Relaxed structures from a DFT study of interstitial H in amorphous InGaZnO4

They can include metastable forms and reference structures, such as a clean host or a free molecule. Learned potentials proposed many of the starting structures, and made any amorphous part.

A periodic cell (Ga24HIn24O96Zn24, charge +1), relaxed in HSE06:
169
Lattice="12.9591 0 0 0 12.9591 0 0 0 12.9591" pbc="T T T"
O 7.547 0.525 0.13
O 10.421 0.623 0.249
O 3.355 5.706 0.24
Zn 1.196 10.177 0.176
In 5.383 6.081 0.325
Zn 11.314 9.803 0.501
In 10.29 2.643 0.587
Zn 8.788 8.225 0.776
In 12.048 6.928 0.934
O 0.45 0.954 1.132
O 7.664 6.72 1.146
O 9.594 4.461 1.23
O 2.768 9.696 1.167
Zn 11.844 12.732 1.152
O 12.668 10.966 1.284
O 10.504 8.326 1.515
O 6.635 2.559 1.558
In 2.543 4.294 1.554
In 4.352 11.018 1.588
O 3.486 12.894 1.636
O 6.074 9.574 1.701
O 8.886 11.445 1.678
Ga 7.1 0.832 1.919
O 3.986 2.912 2.023
Zn 1.641 12.649 2.118
O 5.581 5.363 2.233
O 0.821 7.038 2.219
Ga 7.314 10.814 2.336
O 0.657 3.974 2.38
O 6.154 12.287 2.428
O 10.991 2.533 2.599
Ga 5.592 3.567 2.68
In 2.273 8.38 2.651
Ga 3.681 1.322 2.834
O 11.487 5.986 2.9
Ga 7.638 6.301 2.969
O 8.464 0.951 3.144
In 12.931 2.086 3.064
O 4.127 7.709 3.081
Ga 0.379 5.581 3.239
Ga 12.565 10.897 3.223
Zn 9.803 12.458 3.232
O 11.677 12.523 3.158
In 10.174 4.331 3.28
O 1.408 11.201 3.349
O 1.938 1.277 3.493
O 2.855 5.214 3.523
O 8.15 4.648 3.65
Zn 10.627 7.853 3.608
Ga 4.571 6.027 3.825
O 4.214 10.704 3.809
In 5.5 9.015 3.921
O 11.896 9.38 3.961
O 7.351 10.043 3.965
O 5.029 1.312 4.111
O 6.322 6.966 4.117
O 8.788 7.371 4.075
O 5.361 4.113 4.464
Zn 5.123 12.333 4.466
O 1.949 8.868 4.67
Ga 2.445 10.791 4.894
In 8.016 0.998 5.096
O 12.946 1.741 5.137
O 0.525 5.454 5.054
O 9.385 12.054 5.186
O 10.848 4.075 5.338
Zn 7.175 4.46 5.28
Ga 1.766 1.151 5.425
O 3.049 12.59 5.391
Ga 7.499 7.651 5.535
In 2.426 4.755 5.576
O 11.286 7.227 5.591
Zn 8.104 10.639 5.572
O 4.026 6.28 5.718
In 12.891 8.93 5.77
O 6.68 12.461 5.803
In 4.866 2.548 5.934
O 2.756 2.709 5.895
Ga 11.845 5.49 5.906
O 0.677 10.907 5.948
O 7.06 2.608 6.036
O 6.012 8.781 6.036
Zn 11.434 2.335 6.154
In 3.034 8.066 6.359
O 9.588 1.454 6.533
O 7.129 6.011 6.538
O 8.68 8.907 6.482
O 3.424 10.135 6.596
Ga 10.261 7.994 6.926
Ga 9.946 12.56 6.868
O 1.149 7.924 7.152
O 1.395 0.367 7.257
Ga 5.367 6.022 7.329
O 11.41 9.373 7.287
Ga 0.159 11.888 7.346
In 3.358 12.106 7.422
O 4.695 1.032 7.514
O 4.817 4.209 7.481
O 11.556 12.77 7.638
Ga 6.266 12.868 7.568
Zn 8.171 2.395 7.667
O 2.079 5.12 7.67
O 12.178 5.484 7.699
O 4.331 7.47 8.008
In 5.349 9.451 7.981
O 8.798 11.671 8.005
O 12.381 2.494 8.115
O 9.645 6.857 8.215
O 5.284 11.501 8.205
Zn 8.128 5.672 8.393
Zn 8.605 9.747 8.376
Zn 1.266 1.839 8.501
Ga 3.358 4.262 8.622
In 0.821 6.563 8.627
O 7.224 0.979 8.677
O 8.352 3.802 8.895
Ga 12.161 4.119 8.872
O 6.299 6.058 9.106
Zn 11.913 9.559 9.137
O 0.189 11.087 9.065
O 7.026 9.09 9.188
Zn 11.642 0.978 9.261
O 2.799 2.637 9.286
O 2.802 12.475 9.415
In 4.359 1.344 9.621
Zn 8.594 12.904 9.594
O 9.897 1.395 9.828
O 12.301 7.709 9.808
O 4.109 9.463 9.801
H 6.609 2.268 9.897
O 9.949 9.301 9.874
O 10.809 4.409 10.097
O 0.437 4.694 10.143
In 4.027 7.432 10.132
Ga 9.441 3.139 10.217
O 3.905 5.15 10.188
In 10.323 7.075 10.19
Ga 1.155 12.105 10.242
O 0.344 0.831 10.448
Zn 5.914 4.643 10.358
O 2.013 7.037 10.391
Zn 7.041 7.593 10.367
O 5.932 2.643 10.494
O 8.48 6.424 10.837
In 3.872 11.175 10.866
O 4.929 0.019 10.972
Ga 9.049 10.141 11.233
O 8.188 11.821 11.173
Zn 0.509 7.654 11.412
In 2.198 5.096 11.523
Ga 12.049 4.835 11.619
O 1.872 11.254 11.672
O 5.457 7.549 11.756
O 8.807 3.186 11.938
Zn 6.388 12.38 11.974
O 6.532 4.703 12.242
O 10.799 6.197 12.184
O 7.975 9.055 12.234
In 0.643 1.952 12.276
O 11.92 3.137 12.322
O 10.298 10.924 12.326
Zn 6.925 2.75 12.539
O 0.393 5.867 12.511
O 5.166 10.899 12.53
O 2.108 3.295 12.568
In 8.634 5.343 12.612
Zn 6.056 9.195 12.69
O 12.843 8.702 12.812
Ga 9.126 12.333 12.927

A periodic cell (Ga24HIn24O96Zn24, charge -1), relaxed in r2SCAN:
169
Lattice="12.9591 0 0 0 12.9591 0 0 0 12.9591" pbc="T T T"
O 7.601 0.431 0.099
Zn 1.254 10.189 0.229
O 10.344 0.538 0.318
O 3.353 5.717 0.301
Zn 11.412 9.802 0.303
In 5.381 6.231 0.479
In 10.201 2.614 0.604
In 12.101 6.905 0.847
Zn 8.785 8.727 1.034
O 0.414 0.934 1.103
Zn 11.823 12.692 1.128
O 7.76 6.986 1.223
O 2.824 9.637 1.173
O 10.662 8.336 1.298
O 8.746 10.892 1.311
O 12.666 10.947 1.279
O 9.437 4.405 1.358
O 6.776 2.588 1.589
In 2.546 4.248 1.587
In 4.311 11.07 1.606
O 3.46 12.955 1.585
Ga 7.15 0.821 1.839
O 6.032 9.579 1.769
O 4.055 2.903 2.008
Zn 1.632 12.71 2.108
O 0.85 6.989 2.195
O 5.616 5.409 2.331
O 6.079 12.335 2.277
O 0.622 3.95 2.373
Ga 7.27 10.889 2.352
O 10.924 2.459 2.617
Ga 5.641 3.578 2.667
In 2.306 8.325 2.663
O 11.472 5.962 2.843
Ga 3.716 1.313 2.864
In 12.893 2.05 3.048
O 8.422 0.429 3.111
Ga 7.924 6.865 3.069
O 4.18 7.661 3.149
Ga 0.343 5.553 3.227
Ga 12.65 10.892 3.224
O 11.823 12.569 3.161
O 1.487 11.218 3.3
In 10.102 4.283 3.354
Zn 10.838 7.846 3.394
O 8.968 8.413 3.398
O 1.944 1.338 3.462
O 2.85 5.171 3.545
Zn 10.028 12.571 3.574
H 8.444 3.004 3.894
Ga 4.564 5.958 3.868
In 5.469 9.116 3.93
O 12.025 9.328 3.896
O 4.234 10.833 3.853
O 5.107 1.34 4.079
O 8.539 5.474 4.093
O 7.099 10.495 4.13
O 6.54 7.258 4.244
Zn 5.548 12.305 4.369
O 5.459 4.162 4.464
O 1.994 8.907 4.649
Zn 8.843 9.886 4.751
In 8.027 1.548 4.873
Ga 2.459 10.869 4.918
O 0.5 5.462 5.047
O 12.922 1.713 5.13
O 9.828 11.488 5.168
Zn 7.259 4.64 5.268
Ga 1.735 1.175 5.433
O 10.887 3.963 5.371
O 2.955 12.672 5.399
O 11.166 7.123 5.481
In 2.386 4.738 5.616
O 4.024 6.22 5.745
O 6.893 12.914 5.681
In 12.882 8.913 5.773
In 4.905 2.556 5.942
O 2.779 2.704 5.862
Ga 11.814 5.43 5.902
O 0.544 10.938 5.862
Ga 7.046 7.697 5.995
O 5.567 8.782 6.136
Zn 11.417 2.216 6.208
O 7.038 2.905 6.194
In 3.107 8.121 6.312
O 9.538 1.325 6.398
O 8.567 8.705 6.389
O 6.927 6.018 6.75
O 3.246 10.225 6.657
Ga 9.792 12.414 6.74
Ga 10.176 7.812 6.882
O 1.17 7.853 7.065
O 11.307 9.222 7.218
O 1.306 0.371 7.295
Ga 0.071 11.902 7.303
In 3.383 12.243 7.425
Ga 6.43 12.833 7.426
O 4.771 1.038 7.459
Ga 5.195 5.927 7.525
O 4.742 4.125 7.603
O 11.408 12.711 7.595
Zn 8.09 2.391 7.733
O 2.022 4.995 7.716
O 12.169 5.471 7.7
O 5.354 11.516 8.009
O 8.609 11.711 7.981
O 12.382 2.426 8.109
O 4.172 7.423 8.075
In 5.194 9.493 8.114
O 9.579 6.708 8.182
Zn 8.497 9.791 8.246
Zn 7.973 5.689 8.632
In 0.85 6.54 8.594
O 7.123 0.991 8.716
Zn 1.324 1.681 8.705
Ga 3.259 4.113 8.723
Ga 12.177 4.062 8.844
O 8.356 3.821 8.91
O 7 8.93 9.029
O 0.042 11.031 9.023
Zn 11.788 9.515 9.07
Zn 11.554 0.935 9.182
O 6.112 6.098 9.309
O 2.938 2.438 9.354
O 2.69 12.244 9.378
In 4.959 1.56 9.544
Zn 8.531 12.937 9.61
O 9.872 9.239 9.728
O 9.845 1.41 9.828
O 12.28 7.671 9.768
O 4.121 9.438 9.931
O 10.813 4.4 10.071
In 10.328 6.945 10.135
O 0.455 4.559 10.153
O 3.819 5.091 10.24
In 4.077 7.357 10.204
Ga 1.066 11.991 10.208
Ga 9.385 3.16 10.259
O 0.299 0.777 10.4
O 2.013 7.022 10.356
Zn 7.085 7.708 10.534
Zn 5.851 4.648 10.553
O 8.456 6.366 10.777
O 5.02 12.915 10.767
O 5.914 2.787 10.853
In 3.817 11.233 10.89
Ga 9.054 10.087 11.132
O 8.171 11.758 11.115
Zn 0.548 7.695 11.328
Ga 12.033 4.753 11.597
In 2.186 5.073 11.574
O 1.806 11.302 11.726
O 5.441 7.627 11.858
Zn 6.371 12.422 11.938
O 8.817 3.247 11.992
O 7.956 8.99 12.111
O 10.389 10.908 12.121
In 0.63 1.909 12.233
O 10.773 6.103 12.186
O 11.876 3.078 12.351
O 6.587 4.893 12.424
O 0.376 5.844 12.444
Zn 6.877 2.876 12.527
O 2.066 3.274 12.629
O 5.137 10.954 12.557
In 8.646 5.505 12.746
Zn 6.088 9.284 12.739
O 0.022 8.707 12.757
Ga 9.118 12.194 12.865

A periodic cell (Ga24HIn24O96Zn24, charge -1), relaxed in HSE06:
169
Lattice="12.9591 0 0 0 12.9591 0 0 0 12.9591" pbc="T T T"
O 7.583 0.42 0.11
Zn 1.268 10.175 0.217
O 10.332 0.543 0.333
O 3.344 5.696 0.281
Zn 11.437 9.809 0.298
In 5.36 6.197 0.444
In 10.214 2.616 0.599
In 12.12 6.915 0.842
Zn 8.805 8.722 1.032
O 0.409 0.947 1.113
Zn 11.821 12.704 1.146
O 7.794 6.978 1.226
O 2.815 9.647 1.209
O 9.445 4.396 1.344
O 10.686 8.339 1.288
O 8.731 10.9 1.324
O 12.69 10.955 1.27
O 6.753 2.584 1.586
In 2.552 4.244 1.571
In 4.305 11.07 1.614
O 3.455 12.947 1.603
Ga 7.15 0.824 1.846
O 6.009 9.585 1.771
O 4.047 2.905 2.004
Zn 1.626 12.719 2.129
O 0.859 7.007 2.199
O 5.577 5.418 2.307
Ga 7.249 10.884 2.348
O 6.078 12.339 2.286
O 0.643 3.96 2.361
O 10.955 2.493 2.601
Ga 5.63 3.59 2.652
In 2.31 8.333 2.686
O 11.495 5.962 2.827
Ga 3.71 1.319 2.861
In 12.909 2.084 3.05
O 8.421 0.457 3.118
Ga 7.944 6.875 3.068
Ga 0.366 5.561 3.217
O 4.172 7.673 3.185
Ga 12.648 10.88 3.209
O 11.782 12.525 3.152
In 10.117 4.296 3.335
O 1.471 11.233 3.328
Zn 10.863 7.847 3.392
O 8.996 8.407 3.399
O 1.944 1.347 3.464
O 2.839 5.168 3.537
Zn 9.991 12.525 3.584
H 8.42 3.01 3.903
Ga 4.541 5.958 3.858
In 5.465 9.12 3.942
O 12.053 9.321 3.91
O 4.235 10.832 3.857
O 5.081 1.345 4.089
O 8.54 5.459 4.065
O 7.099 10.48 4.121
O 6.561 7.278 4.233
O 5.454 4.17 4.444
Zn 5.545 12.316 4.363
O 2 8.914 4.659
Zn 8.831 9.866 4.763
In 8.034 1.554 4.885
Ga 2.456 10.868 4.927
O 0.508 5.446 5.035
O 12.929 1.709 5.116
Zn 7.252 4.637 5.248
O 9.811 11.469 5.185
O 10.901 3.963 5.348
Ga 1.74 1.182 5.434
O 2.941 12.669 5.417
O 11.166 7.104 5.486
In 2.388 4.747 5.616
O 4.008 6.229 5.737
O 6.883 12.929 5.681
O 2.78 2.72 5.848
In 12.892 8.928 5.789
In 4.895 2.563 5.934
Ga 11.827 5.421 5.892
O 0.561 10.928 5.905
Ga 7.05 7.692 5.986
O 5.581 8.779 6.141
Zn 11.418 2.212 6.194
O 7.018 2.902 6.19
In 3.108 8.123 6.319
O 9.542 1.312 6.381
O 8.575 8.681 6.397
O 6.927 6.017 6.735
O 3.251 10.217 6.657
Ga 9.8 12.41 6.744
Ga 10.187 7.791 6.884
O 1.175 7.845 7.057
O 11.316 9.196 7.224
O 1.31 0.383 7.304
Ga 0.079 11.917 7.318
In 3.373 12.23 7.425
Ga 6.383 12.866 7.412
O 4.753 1.053 7.469
Ga 5.21 5.931 7.528
O 4.733 4.14 7.589
O 11.42 12.728 7.58
Zn 8.04 2.402 7.747
O 2.021 5.001 7.713
O 12.178 5.46 7.69
O 5.342 11.516 7.972
O 8.668 11.689 8.004
O 12.384 2.435 8.12
O 4.19 7.425 8.072
In 5.211 9.498 8.11
O 9.59 6.714 8.205
Zn 8.512 9.777 8.254
Zn 7.991 5.68 8.632
In 0.846 6.54 8.581
O 7.117 0.973 8.709
Zn 1.323 1.688 8.717
Ga 3.262 4.125 8.715
Ga 12.178 4.068 8.848
O 8.373 3.814 8.918
O 6.999 8.944 9.04
O 0.026 11.053 9.039
Zn 11.786 9.518 9.072
Zn 11.554 0.941 9.177
O 2.944 2.454 9.348
O 6.132 6.086 9.298
O 2.689 12.231 9.371
In 4.93 1.55 9.561
Zn 8.535 12.923 9.597
O 9.848 1.398 9.838
O 12.273 7.663 9.758
O 9.875 9.236 9.762
O 4.133 9.441 9.918
O 10.822 4.379 10.077
O 0.452 4.572 10.154
O 3.814 5.106 10.233
In 10.322 6.969 10.152
In 4.06 7.37 10.19
Ga 1.071 11.997 10.214
Ga 9.397 3.146 10.263
O 2.01 7.022 10.336
O 0.315 0.781 10.423
Zn 5.843 4.643 10.547
Zn 7.08 7.704 10.536
O 5.895 2.78 10.845
O 8.467 6.381 10.802
O 5.015 12.896 10.756
In 3.815 11.223 10.883
O 8.172 11.762 11.126
Ga 9.045 10.093 11.152
Zn 0.533 7.67 11.313
Ga 12.032 4.757 11.596
In 2.179 5.068 11.56
O 1.821 11.284 11.71
O 5.417 7.614 11.852
Zn 6.363 12.401 11.939
O 8.824 3.238 11.992
O 7.942 9.001 12.122
O 10.374 10.906 12.144
In 0.624 1.914 12.25
O 10.786 6.11 12.179
O 11.883 3.084 12.355
O 6.596 4.892 12.414
O 0.379 5.844 12.442
Zn 6.884 2.872 12.514
O 2.057 3.276 12.613
O 5.114 10.946 12.559
O 0.033 8.703 12.74
Zn 6.07 9.275 12.745
In 8.651 5.505 12.752
Ga 9.109 12.199 12.878

A periodic cell (Ga24HIn24O96Zn24, charge -1), relaxed in r2SCAN:
169
Lattice="12.9591 0 0 0 12.9591 0 0 0 12.9591" pbc="T T T"
O 7.547 0.408 0.164
O 3.29 5.76 0.249
Zn 12.065 12.628 0.201
In 5.306 6.233 0.349
Zn 1.158 10.087 0.253
In 10.218 2.666 0.502
Zn 11.248 9.803 0.511
O 10.302 0.501 0.58
In 11.985 6.909 0.921
Zn 8.685 8.624 0.874
O 0.408 0.972 0.994
O 9.639 4.526 1.217
O 7.725 6.93 1.175
O 2.745 9.624 1.18
O 12.588 11.043 1.235
O 8.69 10.837 1.257
O 6.637 2.592 1.5
In 2.45 4.288 1.513
O 10.475 8.34 1.524
In 4.273 11.012 1.555
O 3.4 12.89 1.568
O 5.951 9.555 1.681
Ga 7 0.844 1.877
O 3.945 2.92 1.955
Zn 1.524 12.653 2.03
O 5.549 5.394 2.205
O 0.781 7.011 2.216
Ga 7.226 10.806 2.298
O 0.559 3.932 2.38
O 6.093 12.277 2.394
O 10.843 2.446 2.602
Ga 5.552 3.587 2.615
Zn 10.251 0.465 2.703
In 2.214 8.359 2.69
Ga 3.611 1.323 2.766
O 11.459 6.017 2.905
Ga 7.668 6.383 2.944
In 12.873 1.963 2.995
O 8.418 0.807 3.053
O 4.081 7.697 3.098
Ga 0.344 5.551 3.249
Ga 12.479 11.06 3.203
In 10.139 4.375 3.257
O 1.37 11.186 3.295
O 11.886 12.791 3.298
O 1.891 1.253 3.468
O 2.81 5.2 3.493
O 8.101 4.686 3.583
Zn 10.64 7.892 3.58
Ga 4.547 6.011 3.808
O 4.16 10.713 3.798
In 5.457 9.026 3.921
O 11.822 9.503 3.94
O 7.354 10.033 3.925
O 5.011 1.322 3.986
O 6.319 6.99 4.081
O 8.817 7.389 4.114
O 5.348 4.125 4.413
Zn 5.058 12.356 4.44
O 1.884 8.893 4.694
Ga 2.393 10.84 4.883
In 8.126 0.838 5.06
O 12.928 1.898 5.148
O 0.507 5.448 5.064
Zn 7.177 4.442 5.237
O 10.773 4.133 5.279
Zn 8.526 10.496 5.294
O 9.524 12.065 5.308
Ga 1.722 1.209 5.421
O 3.028 12.621 5.373
Ga 7.46 7.633 5.531
In 2.41 4.742 5.578
O 11.335 7.223 5.583
O 4.007 6.273 5.693
O 6.637 12.449 5.683
In 4.895 2.522 5.85
O 2.791 2.708 5.828
In 12.856 8.984 5.753
O 7.101 2.555 5.904
Ga 11.842 5.46 5.965
O 5.945 8.725 6.015
O 0.628 10.984 5.958
Zn 11.347 2.411 6.108
In 2.975 8.065 6.371
O 8.663 8.899 6.442
O 9.575 1.464 6.543
O 7.119 5.991 6.507
O 3.365 10.166 6.595
Ga 10.243 7.979 6.871
Ga 9.991 12.6 7.001
O 1.39 0.435 7.242
O 1.077 7.896 7.157
O 11.326 9.422 7.217
Ga 5.358 6.03 7.311
O 4.725 1.015 7.401
O 4.899 4.192 7.449
Ga 0.149 11.953 7.396
Ga 6.265 12.8 7.434
In 3.315 12.167 7.45
Zn 8.12 2.432 7.594
O 2.155 5.086 7.686
O 12.266 5.258 7.72
H 11.66 2.747 7.77
O 11.584 12.874 7.829
In 5.314 9.461 7.923
O 4.292 7.473 7.977
O 9.677 6.785 8.112
O 8.794 11.733 8.107
O 5.236 11.516 8.183
Zn 8.569 9.811 8.307
Zn 8.101 5.687 8.407
O 7.133 0.978 8.594
Ga 3.453 4.24 8.636
In 0.791 6.475 8.632
O 8.396 3.815 8.807
Zn 1.767 1.469 8.86
Ga 12.297 3.787 8.913
O 0.146 10.968 9.026
O 6.277 6.119 9.087
O 7.014 9.095 9.104
Zn 11.854 9.504 9.072
O 3.219 2.576 9.331
In 5.103 1.624 9.5
O 2.485 12.511 9.477
Zn 8.512 0.026 9.633
Zn 11.671 0.839 9.638
O 0.166 2.171 9.726
O 4.09 9.513 9.727
O 12.279 7.698 9.773
O 9.927 9.267 9.776
O 9.866 1.39 9.922
O 10.872 4.335 10.064
O 0.451 4.813 10.124
In 10.328 7.007 10.105
In 4.011 7.478 10.108
Ga 9.402 3.173 10.196
O 3.918 5.236 10.181
Zn 5.965 4.74 10.409
O 1.99 7.11 10.392
Zn 7.074 7.672 10.387
Ga 0.983 11.811 10.412
O 5.012 0.025 10.746
O 6.092 2.87 10.737
O 8.465 6.37 10.7
In 3.867 11.255 10.766
Ga 9.076 10.142 11.138
O 8.17 11.8 11.151
O 12.767 0.048 11.264
Zn 0.479 7.688 11.396
In 2.186 5.145 11.488
Ga 12.027 4.842 11.575
O 5.428 7.652 11.736
O 1.934 10.941 11.668
O 8.805 3.268 11.946
Zn 6.347 12.447 11.934
In 0.616 1.988 12.04
O 7.956 8.997 12.048
O 10.755 6.212 12.139
O 10.399 10.964 12.186
O 6.585 4.946 12.33
O 11.897 3.165 12.364
Zn 6.844 2.936 12.497
O 2.057 3.332 12.523
O 0.346 5.884 12.513
O 5.119 10.97 12.493
In 8.647 5.517 12.643
Zn 6.064 9.296 12.632
O 12.773 8.697 12.812
Ga 9.055 12.194 12.926

A periodic cell (Ga24HIn24O96Zn24, charge -1), relaxed in HSE06:
169
Lattice="12.9591 0 0 0 12.9591 0 0 0 12.9591" pbc="T T T"
O 7.534 0.397 0.176
O 3.279 5.735 0.232
Zn 1.174 10.074 0.243
Zn 12.068 12.638 0.22
In 5.282 6.195 0.319
In 10.227 2.668 0.487
Zn 11.279 9.805 0.503
O 10.293 0.509 0.575
In 12.002 6.917 0.912
Zn 8.699 8.633 0.881
O 0.406 0.984 1.004
O 9.63 4.505 1.207
O 7.769 6.928 1.186
O 2.733 9.63 1.219
O 12.609 11.046 1.238
O 8.674 10.844 1.274
O 6.617 2.593 1.502
In 2.45 4.281 1.505
O 10.5 8.343 1.513
In 4.264 11.007 1.57
O 3.396 12.878 1.584
O 5.936 9.57 1.692
Ga 7.004 0.854 1.884
O 3.931 2.916 1.944
Zn 1.521 12.657 2.049
O 5.522 5.403 2.185
O 0.785 7.017 2.222
Ga 7.208 10.816 2.305
O 0.578 3.929 2.38
O 6.094 12.294 2.404
O 10.863 2.457 2.582
Ga 5.529 3.599 2.599
Zn 10.247 0.489 2.692
In 2.217 8.352 2.711
Ga 3.605 1.325 2.764
O 11.469 6.008 2.881
In 12.879 1.966 2.999
Ga 7.698 6.414 2.954
O 8.416 0.838 3.068
O 4.076 7.714 3.137
In 10.153 4.372 3.237
Ga 0.35 5.547 3.237
Ga 12.477 11.062 3.209
O 1.358 11.199 3.323
O 11.874 12.785 3.284
O 1.891 1.259 3.47
O 2.822 5.197 3.486
O 8.141 4.729 3.594
Zn 10.656 7.894 3.572
Ga 4.55 6.02 3.803
O 4.162 10.714 3.806
In 5.456 9.035 3.937
O 7.337 10.05 3.932
O 4.985 1.33 3.993
O 11.824 9.511 3.959
O 6.327 6.997 4.07
O 8.818 7.438 4.117
O 5.355 4.125 4.396
Zn 5.054 12.364 4.439
O 1.876 8.892 4.701
Ga 2.387 10.837 4.894
O 0.521 5.437 5.047
In 8.12 0.834 5.066
O 12.932 1.884 5.14
Zn 7.176 4.44 5.217
O 10.8 4.129 5.251
Zn 8.558 10.462 5.276
O 9.507 12.059 5.317
Ga 1.73 1.215 5.422
O 3.018 12.617 5.386
Ga 7.456 7.637 5.533
In 2.421 4.75 5.57
O 11.34 7.207 5.585
O 4 6.284 5.691
O 6.624 12.485 5.687
In 4.895 2.526 5.844
O 2.798 2.721 5.814
In 12.859 8.987 5.764
O 7.094 2.557 5.902
Ga 11.862 5.449 5.951
O 5.952 8.728 6.019
O 0.631 10.971 5.987
Zn 11.348 2.409 6.099
In 2.973 8.066 6.375
O 9.564 1.455 6.534
O 7.117 5.997 6.498
O 8.676 8.886 6.451
O 3.351 10.157 6.597
Ga 10.25 7.955 6.871
Ga 9.986 12.6 6.999
O 1.081 7.88 7.15
O 1.395 0.436 7.245
O 11.333 9.391 7.221
Ga 5.365 6.034 7.311
O 4.712 1.029 7.412
O 4.894 4.206 7.438
Ga 0.153 11.963 7.403
In 3.308 12.158 7.447
Ga 6.237 12.817 7.43
Zn 8.107 2.418 7.597
O 2.16 5.087 7.678
O 12.283 5.238 7.705
H 11.637 2.739 7.782
O 11.585 12.882 7.808
In 5.321 9.457 7.928
O 4.301 7.478 7.977
O 9.681 6.786 8.132
O 5.224 11.508 8.141
O 8.828 11.723 8.124
Zn 8.577 9.803 8.312
Zn 8.109 5.674 8.394
O 7.124 0.964 8.594
Ga 3.456 4.243 8.626
In 0.788 6.465 8.62
O 8.402 3.805 8.806
Zn 1.772 1.474 8.859
Ga 12.296 3.786 8.915
O 0.123 10.993 9.041
O 6.291 6.111 9.082
O 7.013 9.095 9.102
Zn 11.851 9.505 9.072
O 3.228 2.581 9.321
In 5.088 1.61 9.516
O 2.487 12.498 9.47
Zn 8.514 0.018 9.631
Zn 11.673 0.854 9.62
O 0.17 2.178 9.716
O 4.106 9.51 9.733
O 12.269 7.688 9.764
O 9.923 9.269 9.801
O 9.866 1.387 9.918
O 10.877 4.32 10.065
O 0.447 4.821 10.121
In 10.318 7.029 10.118
In 3.997 7.481 10.1
Ga 9.408 3.167 10.192
O 3.91 5.241 10.172
Zn 5.959 4.732 10.403
O 1.989 7.101 10.375
Zn 7.066 7.666 10.386
Ga 0.987 11.822 10.415
O 6.063 2.863 10.742
O 8.474 6.392 10.731
O 5.016 12.954 10.729
In 3.861 11.243 10.77
Ga 9.065 10.145 11.156
O 8.172 11.803 11.163
O 12.791 0.066 11.274
Zn 0.466 7.663 11.379
In 2.179 5.136 11.475
Ga 12.025 4.843 11.569
O 5.405 7.638 11.74
O 1.937 10.933 11.654
O 8.811 3.259 11.94
Zn 6.338 12.424 11.944
In 0.609 1.99 12.054
O 10.766 6.211 12.136
O 7.942 9.012 12.065
O 10.383 10.957 12.207
O 6.596 4.948 12.324
O 11.899 3.167 12.36
Zn 6.853 2.938 12.49
O 2.045 3.332 12.509
O 0.346 5.881 12.506
O 5.096 10.961 12.502
Zn 6.046 9.285 12.645
In 8.652 5.52 12.652
O 12.79 8.69 12.801
Ga 9.046 12.192 12.94
